Relaxed surfaces of La2NiP (P21/m)

Miller indices refer to the conventional cell with roughly a = 5.9 Å, b = 4.2 Å, c = 8.7 Å, beta = 111.6°. A slab's termination, or an adsorbate's site, needn't be the most stable one. Unless it was free, the lattice is the bulk crystal's, which may come from another functional.

A (100) slab with H added as an adsorbate (HLa16Ni8P8), relaxed in RPBE with the first 16 atoms held:
33
Lattice="8.2371 0 0 0 8.4356 0 0 0 24.453" pbc="T T F"
La 3.089 4.345 6.655
La 7.207 4.345 6.655
La 3.089 8.303 6.657
La 7.207 8.303 6.657
P 1.03 2.137 7.314
P 5.148 2.137 7.314
Ni 1.03 6.314 7.827
Ni 5.148 6.314 7.827
Ni 3.089 2.1 8.512
Ni 7.207 2.1 8.512
P 3.089 6.277 8.97
P 7.207 6.277 8.97
La 1.03 0.137 9.662
La 5.148 0.137 9.662
La 1.03 4.026 9.767
La 5.148 4.026 9.767
La 3.089 6.494 12.178
La 7.207 6.5 12.197
La 3.089 1.968 12.276
La 7.207 1.972 12.297
P 1.087 4.251 13.004
P 5.091 4.251 13.004
Ni 1.034 8.431 13.419
Ni 5.144 8.431 13.419
Ni 7.207 4.226 14.102
Ni 3.089 4.232 14.28
P 3.089 8.399 14.636
P 7.207 8.411 14.637
La 1.024 2.22 15.292
La 5.154 2.22 15.292
La 1.015 6.206 15.299
La 5.163 6.206 15.299
H 3.089 4.187 15.886

A (100) slab with S added as an adsorbate (La16Ni8P8S), relaxed in RPBE with the first 16 atoms held:
33
Lattice="8.2371 0 0 0 8.4356 0 0 0 24.453" pbc="T T F"
La 3.089 4.345 6.655
La 7.207 4.345 6.655
La 3.089 8.303 6.657
La 7.207 8.303 6.657
P 1.03 2.137 7.314
P 5.148 2.137 7.314
Ni 1.03 6.314 7.827
Ni 5.148 6.314 7.827
Ni 3.089 2.1 8.512
Ni 7.207 2.1 8.512
P 3.089 6.277 8.97
P 7.207 6.277 8.97
La 1.03 0.137 9.662
La 5.148 0.137 9.662
La 1.03 4.026 9.767
La 5.148 4.026 9.767
La 3.089 6.517 12.199
La 7.207 6.515 12.17
La 7.207 1.944 12.273
La 3.089 1.963 12.315
P 1.007 4.262 13.014
P 5.171 4.262 13.014
Ni 1.024 8.434 13.409
Ni 5.154 8.434 13.409
Ni 3.089 4.219 14.146
Ni 7.207 4.232 14.117
P 7.207 8.402 14.628
P 3.089 8.406 14.656
La 0.998 2.228 15.348
La 5.18 2.228 15.348
La 1.003 6.195 15.351
La 5.175 6.195 15.351
S 7.207 4.2 16.422
